Relaxed point defects in MgMo2O7 (P21/c)

Each is one defect in a periodic cell, named by the atoms that it adds and removes. Nearby atoms may have rearranged, and its site needn't be the most stable one. Unless it was free, the lattice is the bulk crystal's, which may come from another functional.

One interstitial Cu atom (CuMg8Mo16O56, charge +1), loosely relaxed in r2SCAN:
81
Lattice="8.1413 -5.7057 0.0191 8.1413 5.7057 0.0191 1.7475 0 13.6426" pbc="T T T"
O 8.78 2.087 0.848
O 8.893 -3.583 0.857
O 6.018 -3.497 1.187
Mg 7.524 -2.091 1.218
O 6.161 -0.543 1.152
Mg 7.488 3.606 1.172
O 9.045 -0.732 1.335
O 14.073 -0.661 1.277
O 5.839 2.293 1.275
O 8.911 4.995 1.267
O 3.455 0.615 1.427
O 11.56 0.896 1.561
Mo 1.567 0.766 1.654
Mo 9.672 0.826 1.738
Mo 5.238 0.728 1.885
Mo 13.374 0.862 1.931
Cu 12.958 -2.01 2.202
O 7.455 3.51 3.212
O 9.474 -4.704 3.332
O 7.541 -2.234 3.252
O 9.337 1.067 3.381
O 3.711 -1.939 3.475
O 11.738 -1.929 3.547
O 5.468 0.708 3.589
O 13.674 0.858 3.622
Mo 7.799 3.586 4.916
Mo 7.798 -2.125 4.958
Mo 11.514 3.592 5.15
Mo 11.481 -2.123 5.269
O 9.622 3.595 5.296
O 9.613 -2.122 5.397
O 7.105 -0.654 5.524
O 15.243 -0.66 5.532
Mg 5.622 0.717 5.642
O 4.078 2.082 5.627
O 12.21 2.082 5.619
Mg 13.767 0.752 5.672
O 6.982 2.261 5.707
O 6.985 -3.439 5.768
O 4.229 -0.78 5.957
O 12.391 -0.783 5.99
O 5.673 0.743 7.736
O 11.01 -2.229 7.781
O 13.831 0.744 7.762
O 10.977 3.482 7.863
Mg 4.25 -0.742 8.071
Mg 12.407 -0.721 8.107
O 2.767 0.696 8.074
O 10.91 0.689 8.081
O 5.749 -2.142 8.215
O 13.883 -2.146 8.239
O 8.395 -3.572 8.321
O 8.368 2.11 8.32
Mo 6.524 -3.637 8.605
Mo 6.505 2.057 8.614
Mo 10.223 -3.542 8.666
Mo 10.201 2.142 8.679
O 4.302 -0.639 10.103
O 12.426 -0.624 10.12
O 8.584 -1.007 10.204
O 8.613 4.715 10.167
O 10.58 -3.406 10.349
O 6.255 1.789 10.271
O 14.425 1.801 10.283
O 10.541 2.244 10.369
Mo 4.632 -0.701 11.794
Mo 12.781 -0.682 11.806
Mo 16.475 -0.731 11.838
Mo 8.327 -0.748 11.86
O 6.465 -0.729 12.178
O 14.62 -0.691 12.169
O 9.081 -4.936 12.254
O 9.054 0.771 12.263
Mg 10.596 -3.539 12.379
O 12.107 -2.136 12.44
Mg 10.57 2.147 12.38
O 12.063 3.562 12.437
O 3.829 0.643 12.587
O 11.982 0.652 12.609
O 9.194 -2.037 12.745
O 9.141 3.665 12.728

One interstitial Cu atom (CuMg8Mo16O56, charge +3), loosely relaxed in r2SCAN:
81
Lattice="8.1413 -5.7057 0.0191 8.1413 5.7057 0.0191 1.7475 0 13.6426" pbc="T T T"
O 9.153 -3.48 0.92
O 8.734 1.961 0.934
O 14.237 -0.51 1.144
O 3.694 -0.022 1.122
Mg 7.553 -2.082 1.19
Mo 1.943 0.57 1.19
O 6.094 -3.404 1.285
O 6.579 -0.383 1.289
O 5.684 2.258 1.293
Mg 7.317 3.543 1.301
O 11.632 0.996 1.403
O 9.425 -0.992 1.459
O 9.04 4.972 1.479
Mo 9.82 0.792 1.702
Mo 5.324 0.667 1.86
Mo 13.453 0.874 1.877
Cu 10.017 -2.543 2.311
O 10.391 -4.261 2.807
O 7.882 -2.333 3.233
O 9.625 1.051 3.342
O 7.464 3.432 3.276
O 3.526 -1.964 3.486
O 11.026 -1.784 3.633
O 5.309 0.69 3.573
O 13.61 0.749 3.579
Mo 7.711 -2.12 4.98
Mo 7.699 3.574 4.993
Mo 11.394 3.543 5.169
Mo 11.264 -2.118 5.407
O 7.018 -0.595 5.353
O 9.511 3.565 5.401
O 15.165 -0.63 5.53
O 3.917 2.083 5.475
Mg 5.491 0.716 5.627
Mg 13.658 0.739 5.642
O 12.074 2.012 5.593
O 6.754 -3.374 5.691
O 9.397 -2.238 5.716
O 6.831 2.279 5.784
O 12.323 -0.835 5.943
O 4.152 -0.838 5.96
O 11.032 -2.268 7.687
O 5.558 0.723 7.721
O 13.776 0.747 7.758
O 10.916 3.422 7.907
Mg 4.175 -0.796 8.048
O 2.674 0.659 8.025
O 10.864 0.623 8.139
Mg 12.406 -0.729 8.172
O 8.351 -3.564 8.309
O 13.827 -2.189 8.347
O 5.695 -2.146 8.3
O 8.302 2.044 8.405
Mo 6.472 -3.657 8.632
Mo 10.176 -3.562 8.601
Mo 6.43 1.984 8.647
Mo 10.148 2.08 8.728
O 8.74 -1.028 10.161
O 4.188 -0.62 10.176
O 12.458 -0.541 10.191
O 10.583 -3.436 10.273
O 6.154 1.619 10.286
O 14.407 1.759 10.307
O 10.517 2.221 10.413
O 8.66 4.822 10.395
Mo 8.374 -0.768 11.788
Mo 4.657 -0.724 11.807
Mo 12.815 -0.65 11.866
O 6.478 -0.847 12.037
Mo 16.524 -0.652 12.057
O 8.969 0.786 12.223
Mg 10.639 -3.456 12.267
O 14.637 -0.578 12.267
O 12.211 -2.182 12.399
Mg 10.517 2.126 12.411
O 9.2 -4.875 12.462
O 12.11 3.552 12.452
O 9.273 -1.994 12.749
O 11.89 0.587 12.73
O 3.826 0.636 12.799
O 9.211 3.69 12.877

One interstitial Cu atom (CuMg8Mo16O56, charge -1, atomic moments summing to 1.8 μB), loosely relaxed in r2SCAN:
81
Lattice="8.1413 -5.7057 0.0191 8.1413 5.7057 0.0191 1.7475 0 13.6426" pbc="T T T"
O 8.802 2.11 0.843
O 8.831 -3.664 0.891
O 6.013 -0.635 0.995
O 8.963 -0.888 1.142
O 14.208 -0.629 1.062
Mg 7.406 -2.178 1.195
O 5.891 2.199 1.2
Mg 7.431 3.578 1.217
O 5.905 -3.521 1.252
O 8.962 4.934 1.375
Mo 9.681 0.659 1.459
O 3.408 0.713 1.613
O 11.604 0.666 1.556
Mo 1.531 0.749 1.796
Mo 5.268 0.716 1.843
Mo 13.403 0.7 1.893
O 7.52 -2.144 3.242
O 9.427 0.824 3.26
O 7.457 3.502 3.281
O 11.836 -1.888 3.448
O 3.722 -1.783 3.415
O 9.341 -4.66 3.465
Cu 7.632 0.709 3.531
O 13.767 0.617 3.593
O 5.767 0.704 3.604
Mo 7.847 -2.138 4.946
Mo 7.823 3.61 4.972
Mo 11.541 -2.089 5.103
Mo 11.543 3.64 5.077
O 9.668 -2.147 5.345
O 9.661 3.601 5.282
O 4.128 2.106 5.536
O 12.269 2.127 5.499
O 7.188 -0.634 5.557
O 15.293 -0.644 5.641
Mg 13.767 0.732 5.598
Mg 5.614 0.741 5.657
O 7.001 -3.443 5.754
O 7.042 2.254 5.783
O 4.239 -0.751 5.948
O 12.383 -0.767 5.969
O 5.647 0.789 7.738
O 13.783 0.797 7.725
O 11.021 -2.217 7.945
O 10.994 3.481 7.896
Mg 4.231 -0.712 8.041
O 2.743 0.694 8.045
O 10.872 0.689 8.045
O 5.764 -2.072 8.098
Mg 12.39 -0.692 8.091
O 13.893 -2.083 8.226
O 8.381 -3.549 8.287
O 8.368 2.147 8.349
Mo 6.505 -3.576 8.526
Mo 6.497 2.108 8.601
Mo 10.199 -3.561 8.703
Mo 10.201 2.14 8.696
O 4.289 -0.664 10.055
O 12.403 -0.519 10.135
O 8.581 -1.054 10.217
O 14.39 1.92 10.209
O 8.559 4.724 10.231
O 6.241 1.844 10.258
O 10.503 -3.528 10.402
O 10.549 2.181 10.39
Mo 4.618 -0.736 11.754
Mo 12.734 -0.697 11.83
Mo 8.318 -0.798 11.879
Mo 16.442 -0.76 11.919
O 6.444 -0.741 12.106
O 14.567 -0.712 12.149
O 9.063 -4.971 12.326
O 9.087 0.701 12.276
Mg 10.577 -3.606 12.443
O 12.057 -2.182 12.386
Mg 10.552 2.134 12.418
O 12.064 3.515 12.39
O 3.838 0.607 12.548
O 9.137 -2.136 12.722
O 9.144 3.61 12.73
O 11.954 0.602 12.774

One interstitial Cu atom (CuMg8Mo16O56, charge +2, atomic moments summing to 1 μB), loosely relaxed in r2SCAN:
81
Lattice="8.1413 -5.7057 0.0191 8.1413 5.7057 0.0191 1.7475 0 13.6426" pbc="T T T"
O 9.075 -3.53 0.837
O 8.736 1.977 0.904
O 14.226 -0.516 1.144
O 3.652 0.197 1.09
Mg 7.556 -2.084 1.178
O 6.093 -3.415 1.319
O 6.488 -0.437 1.28
Mo 1.829 0.615 1.297
O 5.762 2.273 1.265
Mg 7.356 3.562 1.265
O 9.37 -0.941 1.436
O 11.635 0.966 1.412
O 8.99 4.929 1.392
Mo 9.803 0.795 1.691
Mo 5.304 0.708 1.837
Mo 13.448 0.858 1.893
Cu 9.982 -2.523 2.387
O 10.141 -4.431 2.941
O 7.931 -2.338 3.232
O 9.592 1.054 3.335
O 7.48 3.452 3.262
O 3.6 -1.986 3.486
O 5.268 0.746 3.557
O 13.616 0.717 3.599
O 11.143 -1.829 3.697
Mo 7.747 -2.118 4.979
Mo 7.732 3.558 4.974
Mo 11.434 3.541 5.163
O 6.974 -0.623 5.321
Mo 11.308 -2.097 5.44
O 9.548 3.538 5.376
O 15.203 -0.656 5.549
Mg 5.48 0.725 5.6
Mg 13.7 0.725 5.649
O 12.134 2.029 5.624
O 3.937 2.092 5.573
O 6.835 -3.41 5.685
O 9.424 -2.13 5.737
O 6.87 2.25 5.752
O 4.147 -0.821 5.964
O 12.364 -0.814 6.013
O 5.588 0.721 7.707
O 11.031 -2.251 7.771
O 13.813 0.752 7.773
O 10.937 3.44 7.917
Mg 4.192 -0.775 8.065
O 10.894 0.642 8.129
O 2.698 0.674 8.064
Mg 12.429 -0.725 8.166
O 8.361 -3.561 8.337
O 13.86 -2.18 8.311
O 5.717 -2.136 8.259
O 8.33 2.048 8.354
Mo 6.486 -3.638 8.641
Mo 6.46 1.993 8.616
Mo 10.188 -3.554 8.655
Mo 10.165 2.091 8.718
O 8.681 -1.024 10.164
O 4.221 -0.637 10.162
O 12.457 -0.563 10.172
O 10.576 -3.441 10.33
O 6.203 1.655 10.26
O 14.383 1.804 10.317
O 8.615 4.787 10.324
O 10.506 2.215 10.408
Mo 8.349 -0.766 11.804
Mo 4.637 -0.737 11.819
Mo 12.795 -0.664 11.855
Mo 16.494 -0.682 11.995
O 6.472 -0.817 12.085
O 14.617 -0.617 12.245
O 8.984 0.778 12.229
Mg 10.625 -3.503 12.333
O 9.128 -4.89 12.389
O 12.175 -2.177 12.406
Mg 10.523 2.129 12.413
O 12.102 3.52 12.449
O 9.242 -2.01 12.738
O 3.789 0.59 12.732
O 11.903 0.601 12.699
O 9.192 3.68 12.823
